Relaxed structures from a DFT study of W at the coincidence interface of Mo(110) with N-terminated TiN(111)

They can include metastable forms and reference structures, such as a clean host or a free molecule. Learned potentials proposed many of the starting structures, and made any amorphous part.

A periodic cell (Mo82N52Ti39W), relaxed in r2SCAN with the first 40 atoms held:
174
Lattice="7.2762 2.5725 0 -1.819 12.8626 0 -0.2757 -3.5504 21.373" pbc="T T T"
Ti 0.015 -1.74 17.378
Ti 2.944 -1.738 17.407
Ti 1.447 0.794 17.412
Ti 4.363 0.821 17.388
Ti 2.827 3.326 17.446
Ti 5.783 3.336 17.439
Ti 4.052 11.103 17.44
Ti -0.108 3.313 17.484
Ti 4.223 5.902 17.507
Ti -0.28 8.522 17.497
Ti 1.272 5.947 17.57
Ti 2.655 8.497 17.606
Ti 5.615 8.504 17.551
N -0.018 -0.075 18.58
N 2.939 -0.001 18.638
N 1.364 2.379 18.619
N 4.292 2.438 18.578
N 1.493 -2.5 18.743
N 5.896 0.07 18.739
N 2.763 4.922 18.721
N 5.657 4.893 18.734
N -0.099 4.889 18.769
N 4.308 7.502 18.804
N 2.532 10.395 18.79
N 5.403 10.395 18.83
N 1.118 7.726 18.938
Mo 1.327 3.854 20.045
Mo 0.167 -1.526 20.117
Mo 2.932 -1.48 20.129
Mo 4.039 3.883 20.07
Mo 5.771 6.43 20.092
Mo 2.882 6.502 20.074
Mo -0.609 1.146 20.228
Mo 2.06 1.147 20.243
Mo 4.737 1.131 20.185
Mo -0.511 8.806 20.2
Mo 3.935 11.397 20.162
Mo 0.17 6.25 20.304
Mo 4.79 8.903 20.287
Mo 2.164 9.014 20.381
Mo 1.468 3.444 1.006
Mo 4.182 3.447 1.034
Mo 6.906 3.444 1.046
Mo 6 6.039 0.967
Mo 0.532 6.061 1.004
Mo 3.254 6.059 0.967
Mo 2.372 8.622 1.019
Mo 5.081 8.641 1.014
Mo 2.342 0.89 1.077
Mo -0.377 8.596 1.101
Mo -1.286 11.188 1.118
Mo 1.448 11.168 1.126
Mo 4.179 11.163 1.109
Mo 3.269 13.774 1.146
Mo 0.511 2.187 3.274
Mo 3.235 2.185 3.29
Mo 5.972 2.185 3.299
Mo -0.36 4.755 3.251
Mo 2.356 4.759 3.252
Mo 5.068 4.757 3.264
Mo 1.473 7.319 3.28
Mo 4.197 7.324 3.258
Mo 0.541 9.883 3.319
Mo 3.277 9.885 3.307
Mo 6.012 9.884 3.293
Mo -0.393 12.466 3.307
Mo 2.341 12.464 3.324
Mo 5.079 12.459 3.333
Mo 2.34 0.887 5.506
Mo 1.447 3.475 5.483
Mo 4.171 3.476 5.479
Mo 6.895 3.468 5.495
Mo 0.546 6.037 5.498
Mo 3.277 6.041 5.501
Mo 6.001 6.042 5.495
Mo -0.375 8.599 5.521
Mo 2.36 8.601 5.508
Mo 5.094 8.607 5.501
Mo -1.303 11.166 5.51
Mo 1.427 11.165 5.519
Mo 4.163 11.166 5.523
Mo 3.246 13.739 5.51
Mo 1.366 -0.439 7.727
Mo 5.932 2.149 7.702
Mo 0.56 2.197 7.73
Mo 3.24 2.166 7.7
Mo -0.297 4.792 7.712
Mo 2.431 4.798 7.717
Mo 5.141 4.789 7.734
Mo 1.503 7.335 7.743
Mo 4.244 7.355 7.728
W -1.246 7.315 7.761
Mo 0.503 9.859 7.769
Mo 3.269 9.868 7.768
Mo 2.272 12.421 7.751
Mo 5.019 12.426 7.766
Mo 4.572 0.783 10.04
Mo -0.214 8.448 10.039
Mo 2.671 8.441 10.046
Mo 5.572 8.441 10.048
Mo 1.297 11.049 10.023
Mo 4.183 11.032 10.032
Mo -1.597 11.068 10.024
Mo 1.593 0.756 10.064
Mo -0.152 3.313 10.063
Mo 2.831 3.302 10.058
Mo 5.851 3.301 10.068
Mo 1.223 5.867 10.057
Mo 4.168 5.879 10.065
N 3.049 -0.064 11.287
N 0.073 -0.042 11.288
N 1.362 2.538 11.314
N 4.349 2.543 11.296
N 2.724 5.075 11.341
N 5.677 5.092 11.331
N 1.229 7.6 11.349
N -0.198 10.193 11.314
N 2.704 10.177 11.327
N 5.605 10.17 11.342
N 4.167 12.779 11.295
N -0.217 5.061 11.351
N 4.138 7.616 11.352
Ti 1.523 -0.923 12.519
Ti 2.895 1.674 12.527
Ti 5.851 1.657 12.513
Ti 2.644 11.922 12.533
Ti -0.062 1.676 12.554
Ti 1.315 4.23 12.59
Ti 4.26 4.243 12.575
Ti -0.202 6.769 12.617
Ti 2.722 6.779 12.614
Ti 5.652 6.785 12.607
Ti -1.704 9.339 12.567
Ti 1.227 9.338 12.591
Ti 4.149 9.338 12.608
N 0.066 -1.794 13.73
N 1.456 0.783 13.719
N 4.4 0.783 13.717
N 5.778 3.356 13.732
N -0.122 3.362 13.784
N 2.826 3.358 13.758
N 1.272 5.928 13.814
N 4.209 5.932 13.804
N -0.234 8.483 13.797
N 2.688 8.484 13.814
N 5.616 8.494 13.818
N 1.18 11.061 13.752
N 4.111 11.055 13.775
Ti 0.007 -0.079 14.975
Ti 2.95 -0.087 14.981
Ti 5.878 -0.092 14.998
Ti 1.381 2.478 14.983
Ti 4.336 2.493 14.98
Ti 2.763 5.05 15.032
Ti 5.711 5.051 15.005
Ti -0.284 10.198 15.022
Ti 2.654 10.196 15.049
Ti -0.173 5.049 15.069
Ti 1.238 7.628 15.098
Ti 4.165 7.63 15.091
Ti 5.589 10.202 15.072
N 1.484 -0.925 16.183
N 4.419 -0.925 16.214
N -0.066 1.631 16.208
N 2.881 1.639 16.181
N 5.822 1.646 16.174
N 4.268 4.202 16.238
N -1.74 9.357 16.249
N 1.318 4.204 16.283
N -0.21 6.77 16.339
N 2.721 6.771 16.342
N 5.66 6.769 16.307
N 1.204 9.348 16.301
N 4.124 9.341 16.336

A periodic cell (Mo82N52Ti39W), relaxed in r2SCAN with the first 40 atoms held:
174
Lattice="7.2762 2.5725 0 -1.819 12.8626 0 -0.2757 -3.5504 21.373" pbc="T T T"
Ti 0.015 -1.74 17.378
Ti 2.944 -1.738 17.407
Ti 1.447 0.794 17.412
Ti 4.363 0.821 17.388
Ti 2.827 3.326 17.446
Ti 5.783 3.336 17.439
Ti 4.052 11.103 17.44
Ti -0.108 3.313 17.484
Ti 4.223 5.902 17.507
Ti -0.28 8.522 17.497
Ti 1.272 5.947 17.57
Ti 2.655 8.497 17.606
Ti 5.615 8.504 17.551
N -0.018 -0.075 18.58
N 2.939 -0.001 18.638
N 1.364 2.379 18.619
N 4.292 2.438 18.578
N 1.493 -2.5 18.743
N 5.896 0.07 18.739
N 2.763 4.922 18.721
N 5.657 4.893 18.734
N -0.099 4.889 18.769
N 4.308 7.502 18.804
N 2.532 10.395 18.79
N 5.403 10.395 18.83
N 1.118 7.726 18.938
Mo 1.327 3.854 20.045
Mo 0.167 -1.526 20.117
Mo 2.932 -1.48 20.129
Mo 4.039 3.883 20.07
Mo 5.771 6.43 20.092
Mo 2.882 6.502 20.074
Mo -0.609 1.146 20.228
Mo 2.06 1.147 20.243
Mo 4.737 1.131 20.185
Mo -0.511 8.806 20.2
Mo 3.935 11.397 20.162
Mo 0.17 6.25 20.304
Mo 4.79 8.903 20.287
Mo 2.164 9.014 20.381
Mo 1.469 3.443 1.006
Mo 4.183 3.447 1.034
Mo 6.907 3.444 1.046
Mo 6.001 6.038 0.967
Mo 0.533 6.06 1.004
Mo 3.255 6.059 0.967
Mo 2.373 8.622 1.019
Mo 5.083 8.641 1.014
Mo 2.344 0.89 1.078
Mo -0.376 8.595 1.101
Mo -1.284 11.187 1.118
Mo 1.449 11.167 1.126
Mo 4.18 11.162 1.109
Mo 3.27 13.774 1.146
Mo 0.513 2.186 3.273
Mo 3.237 2.184 3.29
Mo 5.975 2.184 3.299
Mo -0.358 4.754 3.251
Mo 2.358 4.758 3.251
Mo 5.069 4.757 3.264
Mo 1.475 7.318 3.28
Mo 4.2 7.323 3.26
Mo 0.543 9.882 3.32
Mo 3.28 9.884 3.307
Mo 6.014 9.883 3.295
Mo -0.391 12.465 3.306
Mo 2.342 12.464 3.324
Mo 5.081 12.458 3.333
Mo 2.343 0.888 5.508
Mo 1.45 3.476 5.483
Mo 4.174 3.475 5.479
Mo 6.898 3.467 5.494
Mo 0.549 6.038 5.497
Mo 3.278 6.04 5.502
Mo 6.005 6.041 5.499
Mo -0.372 8.598 5.522
Mo 2.363 8.6 5.509
Mo 5.094 8.605 5.501
Mo -1.298 11.162 5.51
Mo 1.431 11.164 5.519
Mo 4.167 11.165 5.522
Mo 3.251 13.738 5.509
Mo 1.373 -0.439 7.725
Mo 5.944 2.148 7.7
W 0.563 2.196 7.732
Mo 3.252 2.166 7.7
Mo -0.299 4.796 7.713
Mo 2.425 4.795 7.718
Mo 5.14 4.788 7.735
Mo 1.504 7.336 7.744
Mo 4.242 7.353 7.728
Mo 2.281 12.42 7.75
Mo -1.246 7.315 7.76
Mo 0.508 9.857 7.77
Mo 3.272 9.869 7.767
Mo 5.024 12.424 7.764
Mo 4.567 0.783 10.043
Mo 2.675 8.442 10.044
Mo 5.574 8.435 10.047
Mo -0.212 8.452 10.041
Mo 4.182 11.035 10.033
Mo -1.598 11.065 10.022
Mo 1.297 11.052 10.024
Mo 1.586 0.76 10.061
Mo -0.151 3.311 10.067
Mo 2.827 3.301 10.057
Mo 5.849 3.3 10.066
Mo 1.223 5.87 10.058
Mo 4.169 5.878 10.066
N 3.046 -0.061 11.287
N 0.071 -0.042 11.288
N 1.362 2.537 11.319
N 4.348 2.545 11.296
N 2.725 5.074 11.344
N 5.676 5.09 11.333
N 1.23 7.602 11.348
N -0.197 10.194 11.313
N 2.703 10.177 11.326
N 5.605 10.169 11.338
N 4.166 12.781 11.294
N -0.216 5.062 11.351
N 4.14 7.615 11.352
Ti 1.522 -0.923 12.518
Ti 2.896 1.674 12.53
Ti 5.851 1.657 12.514
Ti 2.643 11.923 12.531
Ti -0.064 1.677 12.556
Ti 1.315 4.231 12.591
Ti 4.259 4.243 12.575
Ti -0.202 6.77 12.615
Ti 2.723 6.78 12.613
Ti 5.651 6.786 12.607
Ti -1.703 9.339 12.562
Ti 1.227 9.339 12.591
Ti 4.15 9.339 12.604
N 0.066 -1.794 13.73
N 1.455 0.783 13.719
N 4.4 0.784 13.717
N 5.778 3.356 13.733
N -0.122 3.363 13.785
N 2.825 3.359 13.759
N 1.272 5.93 13.814
N 4.209 5.932 13.805
N -0.235 8.483 13.796
N 2.689 8.485 13.813
N 5.616 8.494 13.817
N 1.181 11.062 13.751
N 4.111 11.056 13.774
Ti 0.006 -0.078 14.976
Ti 2.95 -0.087 14.981
Ti 5.878 -0.092 14.997
Ti 1.38 2.479 14.983
Ti 4.336 2.493 14.98
Ti 2.763 5.05 15.032
Ti 5.71 5.052 15.005
Ti -0.284 10.198 15.022
Ti 2.654 10.196 15.05
Ti -0.173 5.05 15.069
Ti 1.238 7.627 15.098
Ti 4.165 7.63 15.091
Ti 5.589 10.202 15.072
N 1.484 -0.925 16.183
N 4.419 -0.925 16.213
N -0.066 1.631 16.209
N 2.881 1.639 16.181
N 5.822 1.645 16.174
N 4.268 4.202 16.238
N -1.74 9.358 16.248
N 1.318 4.205 16.283
N -0.21 6.77 16.339
N 2.721 6.771 16.342
N 5.66 6.769 16.307
N 1.203 9.348 16.3
N 4.124 9.342 16.336

A periodic cell (Mo82N52Ti39W), relaxed in r2SCAN with the first 40 atoms held:
174
Lattice="7.2762 2.5725 0 -1.819 12.8626 0 -0.2757 -3.5504 21.373" pbc="T T T"
Ti 0.015 -1.74 17.378
Ti 2.944 -1.738 17.407
Ti 1.447 0.794 17.412
Ti 4.363 0.821 17.388
Ti 2.827 3.326 17.446
Ti 5.783 3.336 17.439
Ti 4.052 11.103 17.44
Ti -0.108 3.313 17.484
Ti 4.223 5.902 17.507
Ti -0.28 8.522 17.497
Ti 1.272 5.947 17.57
Ti 2.655 8.497 17.606
Ti 5.615 8.504 17.551
N -0.018 -0.075 18.58
N 2.939 -0.001 18.638
N 1.364 2.379 18.619
N 4.292 2.438 18.578
N 1.493 -2.5 18.743
N 5.896 0.07 18.739
N 2.763 4.922 18.721
N 5.657 4.893 18.734
N -0.099 4.889 18.769
N 4.308 7.502 18.804
N 2.532 10.395 18.79
N 5.403 10.395 18.83
N 1.118 7.726 18.938
Mo 1.327 3.854 20.045
Mo 0.167 -1.526 20.117
Mo 2.932 -1.48 20.129
Mo 4.039 3.883 20.07
Mo 5.771 6.43 20.092
Mo 2.882 6.502 20.074
Mo -0.609 1.146 20.228
Mo 2.06 1.147 20.243
Mo 4.737 1.131 20.185
Mo -0.511 8.806 20.2
Mo 3.935 11.397 20.162
Mo 0.17 6.25 20.304
Mo 4.79 8.903 20.287
Mo 2.164 9.014 20.381
Mo 1.468 3.443 1.006
Mo 4.182 3.447 1.033
Mo 6.906 3.444 1.046
Mo 6 6.038 0.967
Mo 0.532 6.06 1.004
Mo 3.254 6.059 0.967
Mo 2.371 8.622 1.018
Mo 5.081 8.641 1.014
Mo 2.342 0.89 1.077
Mo -0.377 8.596 1.101
Mo -1.286 11.188 1.117
Mo 1.448 11.168 1.126
Mo 4.179 11.163 1.108
Mo 3.269 13.774 1.146
Mo 0.511 2.187 3.273
Mo 3.234 2.185 3.29
Mo 5.973 2.185 3.299
Mo -0.359 4.755 3.251
Mo 2.356 4.758 3.251
Mo 5.068 4.756 3.263
Mo 1.474 7.319 3.279
Mo 4.197 7.324 3.258
Mo 0.541 9.883 3.32
Mo 3.278 9.885 3.307
Mo 6.012 9.884 3.294
Mo -0.393 12.465 3.307
Mo 2.341 12.464 3.323
Mo 5.08 12.459 3.333
Mo 2.34 0.887 5.506
Mo 1.446 3.475 5.484
Mo 4.172 3.475 5.479
Mo 6.895 3.467 5.494
Mo 0.548 6.036 5.496
Mo 3.277 6.04 5.5
Mo 6.001 6.042 5.496
Mo -0.373 8.599 5.52
Mo 2.362 8.6 5.508
Mo 5.093 8.606 5.5
Mo -1.302 11.165 5.51
Mo 1.427 11.165 5.519
Mo 4.164 11.166 5.521
Mo 3.247 13.738 5.509
Mo 1.364 -0.436 7.727
Mo 5.932 2.146 7.7
Mo 0.557 2.199 7.729
Mo 3.239 2.166 7.699
Mo -0.298 4.792 7.713
Mo 2.43 4.797 7.716
Mo 5.14 4.788 7.734
Mo 1.506 7.334 7.741
Mo 4.245 7.354 7.727
Mo -1.245 7.314 7.758
Mo 0.505 9.858 7.769
Mo 3.27 9.87 7.766
Mo 2.274 12.422 7.75
Mo 5.022 12.424 7.762
Mo 4.571 0.781 10.043
Mo 5.575 8.433 10.047
W -0.217 8.452 10.03
Mo 2.67 8.451 10.04
Mo 4.185 11.039 10.027
Mo -1.595 11.06 10.017
Mo 1.301 11.056 10.024
Mo 1.594 0.756 10.063
Mo -0.154 3.313 10.062
Mo 2.83 3.304 10.058
Mo 5.853 3.3 10.065
Mo 1.212 5.87 10.053
Mo 4.167 5.878 10.065
N 3.049 -0.063 11.288
N 0.074 -0.045 11.285
N 1.362 2.538 11.313
N 4.349 2.545 11.295
N 2.721 5.077 11.34
N 5.676 5.091 11.329
N 1.214 7.611 11.345
N 4.137 7.618 11.349
N -0.195 10.172 11.31
N 2.707 10.18 11.327
N 5.621 10.179 11.335
N 4.168 12.781 11.297
N -0.217 5.059 11.353
Ti 1.525 -0.931 12.511
Ti 2.894 1.673 12.526
Ti 5.85 1.659 12.513
Ti 2.643 11.922 12.535
Ti -0.062 1.677 12.553
Ti 1.316 4.229 12.589
Ti 4.26 4.244 12.573
Ti -0.2 6.765 12.628
Ti 2.719 6.784 12.606
Ti 5.651 6.784 12.606
Ti -1.707 9.343 12.576
Ti 1.233 9.338 12.604
Ti 4.157 9.342 12.598
N 0.066 -1.792 13.731
N 1.456 0.781 13.716
N 4.4 0.784 13.717
N 5.778 3.357 13.731
N -0.122 3.362 13.784
N 2.826 3.358 13.756
N 1.275 5.929 13.815
N 4.207 5.933 13.801
N -0.234 8.483 13.801
N 2.693 8.485 13.813
N 5.615 8.493 13.819
N 1.18 11.063 13.753
N 4.111 11.054 13.777
Ti 0.007 -0.079 14.973
Ti 2.95 -0.088 14.98
Ti 5.879 -0.091 14.999
Ti 1.38 2.48 14.983
Ti 4.336 2.494 14.979
Ti 2.763 5.051 15.03
Ti 5.711 5.05 15.005
Ti -0.282 10.198 15.024
Ti 2.655 10.196 15.048
Ti -0.173 5.049 15.068
Ti 1.238 7.627 15.101
Ti 4.164 7.63 15.087
Ti 5.59 10.202 15.073
N 1.484 -0.924 16.183
N 4.419 -0.925 16.214
N -0.066 1.631 16.208
N 2.881 1.639 16.18
N 5.822 1.646 16.174
N 4.268 4.202 16.238
N -1.74 9.358 16.249
N 1.318 4.204 16.283
N -0.21 6.769 16.34
N 2.722 6.771 16.342
N 5.659 6.769 16.306
N 1.205 9.348 16.301
N 4.125 9.341 16.336

A periodic cell (Mo82N52Ti39W), relaxed in r2SCAN with the first 40 atoms held:
174
Lattice="7.2762 2.5725 0 -1.819 12.8626 0 -0.2757 -3.5504 21.373" pbc="T T T"
Ti 0.015 -1.74 17.378
Ti 2.944 -1.738 17.407
Ti 1.447 0.794 17.412
Ti 4.363 0.821 17.388
Ti 2.827 3.326 17.446
Ti 5.783 3.336 17.439
Ti 4.052 11.103 17.44
Ti -0.108 3.313 17.484
Ti 4.223 5.902 17.507
Ti -0.28 8.522 17.497
Ti 1.272 5.947 17.57
Ti 2.655 8.497 17.606
Ti 5.615 8.504 17.551
N -0.018 -0.075 18.58
N 2.939 -0.001 18.638
N 1.364 2.379 18.619
N 4.292 2.438 18.578
N 1.493 -2.5 18.743
N 5.896 0.07 18.739
N 2.763 4.922 18.721
N 5.657 4.893 18.734
N -0.099 4.889 18.769
N 4.308 7.502 18.804
N 2.532 10.395 18.79
N 5.403 10.395 18.83
N 1.118 7.726 18.938
Mo 1.327 3.854 20.045
Mo 0.167 -1.526 20.117
Mo 2.932 -1.48 20.129
Mo 4.039 3.883 20.07
Mo 5.771 6.43 20.092
Mo 2.882 6.502 20.074
Mo -0.609 1.146 20.228
Mo 2.06 1.147 20.243
Mo 4.737 1.131 20.185
Mo -0.511 8.806 20.2
Mo 3.935 11.397 20.162
Mo 0.17 6.25 20.304
Mo 4.79 8.903 20.287
Mo 2.164 9.014 20.381
Mo 1.466 3.443 1.006
Mo 4.18 3.447 1.034
Mo 6.903 3.444 1.046
Mo 5.998 6.038 0.967
Mo 0.53 6.06 1.004
Mo 3.252 6.058 0.967
Mo 2.369 8.622 1.019
Mo 5.079 8.641 1.014
Mo 2.34 0.89 1.078
Mo -0.38 8.595 1.101
Mo -1.288 11.187 1.118
Mo 1.446 11.167 1.126
Mo 4.177 11.162 1.109
Mo 3.267 13.773 1.146
Mo 0.506 2.185 3.273
Mo 3.229 2.183 3.291
Mo 5.967 2.183 3.297
Mo -0.364 4.753 3.251
Mo 2.352 4.756 3.252
Mo 5.063 4.755 3.264
Mo 1.468 7.317 3.28
Mo 4.192 7.322 3.258
Mo 0.536 9.881 3.321
Mo 3.273 9.883 3.307
Mo 6.008 9.882 3.295
Mo -0.398 12.464 3.306
Mo 2.335 12.461 3.322
Mo 5.075 12.457 3.333
Mo 2.332 0.884 5.506
Mo 1.438 3.473 5.484
Mo 4.166 3.473 5.482
Mo 6.888 3.464 5.494
Mo 0.541 6.035 5.498
Mo 3.268 6.038 5.502
Mo 5.994 6.041 5.495
Mo -0.38 8.597 5.523
Mo 2.355 8.598 5.509
Mo 5.087 8.604 5.5
Mo -1.31 11.162 5.512
Mo 1.421 11.163 5.519
Mo 4.158 11.163 5.522
Mo 3.238 13.735 5.508
Mo 1.36 -0.441 7.729
W 5.922 2.142 7.704
Mo 0.539 2.192 7.73
Mo 3.225 2.162 7.699
Mo -0.308 4.795 7.713
Mo 2.417 4.795 7.719
Mo 5.127 4.784 7.732
Mo 1.496 7.335 7.744
Mo 4.235 7.352 7.727
Mo -1.252 7.312 7.761
Mo 0.501 9.857 7.77
Mo 3.265 9.869 7.767
Mo 2.27 12.42 7.75
Mo 5.015 12.422 7.765
Mo 4.585 0.787 10.033
Mo 2.674 8.441 10.044
Mo 5.575 8.435 10.048
Mo -0.212 8.452 10.042
Mo 1.297 11.049 10.023
Mo 4.182 11.032 10.036
Mo -1.593 11.069 10.015
Mo 1.609 0.76 10.066
Mo -0.147 3.315 10.061
Mo 2.839 3.302 10.062
Mo 5.863 3.302 10.075
Mo 1.228 5.867 10.059
Mo 4.175 5.878 10.067
N 3.06 -0.064 11.285
N 0.083 -0.044 11.287
N 1.367 2.54 11.314
N 4.357 2.542 11.298
N 2.73 5.076 11.344
N 5.683 5.097 11.332
N 1.231 7.602 11.348
N -0.197 10.195 11.312
N 2.704 10.176 11.327
N 5.606 10.168 11.339
N 4.172 12.781 11.295
N -0.213 5.062 11.351
N 4.141 7.616 11.352
Ti 1.526 -0.924 12.52
Ti 2.899 1.674 12.526
Ti 5.855 1.656 12.515
Ti 2.647 11.922 12.534
Ti -0.058 1.677 12.554
Ti 1.318 4.232 12.59
Ti 4.264 4.244 12.576
Ti -0.2 6.77 12.616
Ti 2.725 6.78 12.613
Ti 5.655 6.788 12.607
Ti -1.7 9.338 12.563
Ti 1.229 9.338 12.591
Ti 4.152 9.339 12.605
N 0.069 -1.795 13.731
N 1.459 0.783 13.718
N 4.403 0.784 13.718
N 5.782 3.357 13.732
N -0.119 3.363 13.785
N 2.829 3.359 13.758
N 1.274 5.929 13.814
N 4.211 5.933 13.804
N -0.232 8.483 13.797
N 2.691 8.485 13.814
N 5.618 8.495 13.818
N 1.183 11.061 13.752
N 4.114 11.056 13.775
Ti 0.009 -0.078 14.975
Ti 2.952 -0.087 14.981
Ti 5.88 -0.092 14.999
Ti 1.383 2.478 14.983
Ti 4.339 2.494 14.98
Ti 2.765 5.051 15.033
Ti 5.713 5.051 15.005
Ti -0.282 10.199 15.022
Ti 2.655 10.196 15.049
Ti -0.171 5.05 15.07
Ti 1.24 7.627 15.098
Ti 4.167 7.63 15.091
Ti 5.59 10.203 15.071
N 1.485 -0.925 16.183
N 4.421 -0.925 16.214
N -0.064 1.631 16.209
N 2.882 1.639 16.181
N 5.823 1.646 16.174
N 4.269 4.202 16.238
N -1.739 9.357 16.249
N 1.319 4.205 16.283
N -0.209 6.77 16.34
N 2.722 6.772 16.342
N 5.661 6.769 16.307
N 1.204 9.348 16.301
N 4.125 9.342 16.336

A periodic cell (Mo82N52Ti39W), relaxed in r2SCAN with the first 40 atoms held:
174
Lattice="7.2762 2.5725 0 -1.819 12.8626 0 -0.2757 -3.5504 21.373" pbc="T T T"
Ti 0.015 -1.74 17.378
Ti 2.944 -1.738 17.407
Ti 1.447 0.794 17.412
Ti 4.363 0.821 17.388
Ti 2.827 3.326 17.446
Ti 5.783 3.336 17.439
Ti 4.052 11.103 17.44
Ti -0.108 3.313 17.484
Ti 4.223 5.902 17.507
Ti -0.28 8.522 17.497
Ti 1.272 5.947 17.57
Ti 2.655 8.497 17.606
Ti 5.615 8.504 17.551
N -0.018 -0.075 18.58
N 2.939 -0.001 18.638
N 1.364 2.379 18.619
N 4.292 2.438 18.578
N 1.493 -2.5 18.743
N 5.896 0.07 18.739
N 2.763 4.922 18.721
N 5.657 4.893 18.734
N -0.099 4.889 18.769
N 4.308 7.502 18.804
N 2.532 10.395 18.79
N 5.403 10.395 18.83
N 1.118 7.726 18.938
Mo 1.327 3.854 20.045
Mo 0.167 -1.526 20.117
Mo 2.932 -1.48 20.129
Mo 4.039 3.883 20.07
Mo 5.771 6.43 20.092
Mo 2.882 6.502 20.074
Mo -0.609 1.146 20.228
Mo 2.06 1.147 20.243
Mo 4.737 1.131 20.185
Mo -0.511 8.806 20.2
Mo 3.935 11.397 20.162
Mo 0.17 6.25 20.304
Mo 4.79 8.903 20.287
Mo 2.164 9.014 20.381
Mo 1.466 3.443 1.006
Mo 4.18 3.447 1.033
Mo 6.903 3.444 1.046
Mo 5.998 6.038 0.967
Mo 0.53 6.06 1.004
Mo 3.251 6.058 0.968
Mo 2.369 8.622 1.019
Mo 5.079 8.641 1.014
Mo 2.34 0.89 1.077
Mo -0.379 8.595 1.101
Mo -1.289 11.187 1.117
Mo 1.445 11.167 1.127
Mo 4.176 11.162 1.109
Mo 3.266 13.774 1.146
Mo 0.505 2.186 3.273
Mo 3.229 2.184 3.29
Mo 5.967 2.183 3.3
Mo -0.365 4.753 3.251
Mo 2.351 4.757 3.251
Mo 5.063 4.755 3.265
Mo 1.468 7.317 3.28
Mo 4.191 7.323 3.258
Mo 0.536 9.881 3.32
Mo 3.272 9.884 3.308
Mo 6.007 9.882 3.294
Mo -0.399 12.464 3.305
Mo 2.335 12.462 3.323
Mo 5.073 12.456 3.332
Mo 2.331 0.883 5.505
Mo 1.438 3.474 5.484
Mo 4.163 3.474 5.48
Mo 6.888 3.465 5.497
Mo 0.54 6.035 5.498
Mo 3.269 6.038 5.501
Mo 5.992 6.041 5.495
Mo -0.381 8.595 5.522
Mo 2.355 8.599 5.51
Mo 5.086 8.604 5.5
Mo -1.312 11.161 5.51
Mo 1.42 11.163 5.519
Mo 4.157 11.165 5.523
Mo 3.237 13.736 5.509
W 1.356 -0.442 7.73
Mo 5.92 2.144 7.702
Mo 0.541 2.193 7.727
Mo 3.222 2.16 7.699
Mo -0.308 4.796 7.713
Mo 2.418 4.795 7.718
Mo 5.126 4.786 7.735
Mo 1.497 7.334 7.745
Mo 4.235 7.353 7.727
Mo -1.253 7.314 7.76
Mo 0.5 9.857 7.768
Mo 3.266 9.868 7.767
Mo 2.267 12.42 7.754
Mo 5.015 12.424 7.765
Mo 4.586 0.788 10.041
Mo 2.674 8.442 10.045
Mo 5.574 8.436 10.048
Mo -0.211 8.452 10.044
Mo 1.301 11.05 10.019
Mo 4.181 11.033 10.034
Mo -1.586 11.071 10.012
Mo 1.605 0.757 10.071
Mo -0.145 3.314 10.063
Mo 2.839 3.303 10.058
Mo 5.86 3.302 10.07
Mo 1.226 5.867 10.059
Mo 4.175 5.877 10.066
N 3.058 -0.066 11.288
N 0.08 -0.045 11.288
N 1.368 2.542 11.315
N 4.356 2.545 11.298
N 2.73 5.076 11.343
N 5.683 5.093 11.331
N 1.232 7.601 11.349
N -0.194 10.195 11.314
N 2.703 10.178 11.326
N 5.606 10.169 11.339
N 4.175 12.78 11.294
N -0.214 5.062 11.351
N 4.141 7.616 11.352
Ti 1.528 -0.924 12.52
Ti 2.899 1.674 12.526
Ti 5.856 1.656 12.514
Ti 2.646 11.922 12.535
Ti -0.058 1.678 12.554
Ti 1.318 4.233 12.59
Ti 4.264 4.243 12.575
Ti -0.2 6.77 12.616
Ti 2.725 6.78 12.613
Ti 5.655 6.787 12.606
Ti -1.7 9.338 12.563
Ti 1.23 9.338 12.592
Ti 4.152 9.339 12.604
N 0.069 -1.795 13.731
N 1.46 0.783 13.718
N 4.403 0.784 13.717
N 5.782 3.357 13.732
N -0.119 3.363 13.785
N 2.829 3.359 13.758
N 1.274 5.93 13.814
N 4.211 5.932 13.804
N -0.232 8.483 13.797
N 2.692 8.485 13.814
N 5.618 8.495 13.817
N 1.183 11.061 13.753
N 4.113 11.056 13.775
Ti 0.009 -0.078 14.975
Ti 2.952 -0.086 14.981
Ti 5.88 -0.092 14.999
Ti 1.383 2.478 14.982
Ti 4.339 2.494 14.98
Ti 2.765 5.051 15.033
Ti 5.713 5.052 15.005
Ti -0.282 10.198 15.022
Ti 2.655 10.196 15.05
Ti -0.171 5.05 15.069
Ti 1.24 7.627 15.097
Ti 4.167 7.63 15.09
Ti 5.59 10.203 15.071
N 1.485 -0.925 16.183
N 4.421 -0.925 16.214
N -0.064 1.631 16.209
N 2.882 1.639 16.181
N 5.823 1.646 16.174
N 4.269 4.202 16.238
N -1.739 9.357 16.249
N 1.319 4.205 16.283
N -0.209 6.77 16.34
N 2.722 6.772 16.342
N 5.661 6.769 16.307
N 1.205 9.348 16.301
N 4.125 9.342 16.336
